Relaxed structures: P-3m1 PtSe2(0001) on Fm-3m Al(111)

4 cells of PtSe2(0001) on 7 of Al(111), with [2-1-10] along [2-31]; the film is strained by −0.2% and −0.2% in the plane and +0.3% along its normal. The learned potential PET-MAD placed the film on the substrate, for up to three pairs of terminations. DFT then relaxed up to 6 Å on each side of the interface, with the rest of the substrate held and the rest of the film rigid, and the same atoms of each slab alone.

The interface (42 Al, 12 Pt and 24 Se atoms), relaxed in r2SCAN+rVV10:
78
Lattice="-1.4063 7.3076 0 -5.6254 -4.8717 0 0 0 40.32" pbc="T T F"
Al -5.627 -1.633 6.546
Al -2.814 -1.633 6.546
Al -4.221 0.803 6.546
Al -1.408 0.803 6.546
Al -5.627 3.239 6.546
Al -2.814 3.239 6.546
Al -1.408 5.675 6.546
Al -5.624 -3.252 8.864
Al -4.217 -0.816 8.864
Al -1.405 -0.816 8.864
Al -5.624 1.62 8.864
Al -2.811 1.62 8.864
Al -4.217 4.056 8.864
Al -1.405 4.056 8.864
Al -4.219 -2.436 11.161
Al -5.625 0 11.161
Al -2.813 0 11.161
Al 0 0 11.161
Al -4.219 2.436 11.161
Al -1.406 2.436 11.161
Al -2.813 4.872 11.161
Al -5.625 -1.624 13.457
Al -2.813 -1.624 13.457
Al -4.219 0.812 13.457
Al -1.406 0.812 13.457
Al -5.625 3.248 13.457
Al -2.813 3.248 13.457
Al -1.406 5.684 13.457
Al -5.639 -3.235 15.774
Al -4.201 -0.793 15.773
Al -1.407 -0.809 15.784
Al -5.621 1.634 15.778
Al -2.808 1.633 15.81
Al -4.212 4.046 15.778
Al -1.402 4.06 15.783
Al -4.213 -2.418 18.016
Al -5.616 -4.849 18.096
Al -5.608 0.015 18.088
Al -2.81 4.887 18.102
Al -2.815 0.016 18.198
Al -1.388 2.449 18.2
Al -4.214 2.469 18.207
Se -3.521 -0.392 20.721
Se -0.755 2.022 20.73
Se -4.226 3.205 20.733
Se -1.438 5.668 20.659
Pt -4.24 -2.449 22.04
Pt -1.437 -0.015 22.072
Pt -4.943 1.21 22.069
Pt -2.128 3.634 22.077
Se -5.643 -0.824 23.351
Se -2.837 1.605 23.393
Se -6.354 2.828 23.352
Se -3.539 5.261 23.355
Se -3.541 -0.428 25.978
Se -0.728 2.008 25.978
Se -4.244 3.226 25.978
Se -1.431 5.661 25.978
Pt -4.244 -2.458 27.285
Pt -1.431 -0.022 27.285
Pt -4.947 1.196 27.285
Pt -2.135 3.632 27.285
Se -5.65 -0.834 28.592
Se -2.838 1.602 28.592
Se -6.354 2.82 28.592
Se -3.541 5.255 28.592
Se -3.536 -0.428 31.307
Se -0.724 2.008 31.307
Se -4.24 3.226 31.307
Se -1.427 5.662 31.307
Pt -4.24 -2.46 32.6
Pt -1.428 -0.024 32.6
Pt -4.944 1.194 32.6
Pt -2.131 3.63 32.6
Se -5.647 -0.836 33.916
Se -2.834 1.6 33.916
Se -6.35 2.818 33.916
Se -3.538 5.254 33.916

The strained slab of P-3m1 PtSe2(0001) alone (12 Pt and 24 Se atoms), relaxed in r2SCAN+rVV10:
36
Lattice="-1.4063 7.3076 0 -5.6254 -4.8717 0 0 0 26.88" pbc="T T F"
Se -3.537 -0.427 6.814
Se -0.725 2.009 6.814
Se -4.24 3.227 6.814
Se -1.427 5.663 6.815
Pt -4.24 -2.457 8.127
Pt -1.427 -0.021 8.127
Pt -4.942 1.197 8.127
Pt -2.13 3.633 8.127
Se -5.647 -0.834 9.419
Se -2.834 1.602 9.42
Se -6.35 2.82 9.419
Se -3.537 5.256 9.419
Se -3.535 -0.421 12.128
Se -0.722 2.015 12.128
Se -4.238 3.233 12.128
Se -1.426 5.669 12.128
Pt -4.238 -2.451 13.435
Pt -1.426 -0.015 13.435
Pt -4.941 1.203 13.435
Pt -2.129 3.639 13.435
Se -5.645 -0.827 14.742
Se -2.832 1.609 14.742
Se -6.348 2.827 14.742
Se -3.535 5.263 14.742
Se -3.531 -0.421 17.457
Se -0.718 2.015 17.457
Se -4.234 3.233 17.457
Se -1.421 5.669 17.457
Pt -4.235 -2.452 18.751
Pt -1.422 -0.017 18.751
Pt -4.938 1.201 18.751
Pt -2.125 3.637 18.751
Se -5.641 -0.829 20.066
Se -2.829 1.607 20.066
Se -6.345 2.825 20.066
Se -3.532 5.261 20.066
